Relaxed surfaces of GeS2 (P42/nmc)

Miller indices refer to the conventional cell with roughly a = 3.5 Å, c = 11.0 Å. A slab's termination, or an adsorbate's site, needn't be the most stable one. Unless it was free, the lattice is the bulk crystal's, which may come from another functional.

A (001) slab (4 Ge and 8 S atoms), relaxed in r2SCAN+rVV10 with the first 6 atoms held:
12
Lattice="3.4761 0 0 0 3.4761 0 0 0 33.225" pbc="T T F"
S 1.738 0 12.453
Ge 1.738 1.738 13.861
S 0 1.738 15.269
S 1.738 0 17.956
Ge 0 0 19.364
S 0 1.738 20.772
S 1.738 0 6.942
Ge 0 0 8.349
S 0 1.738 9.756
S 1.738 0 23.469
Ge 1.738 1.738 24.876
S 0 1.738 26.283
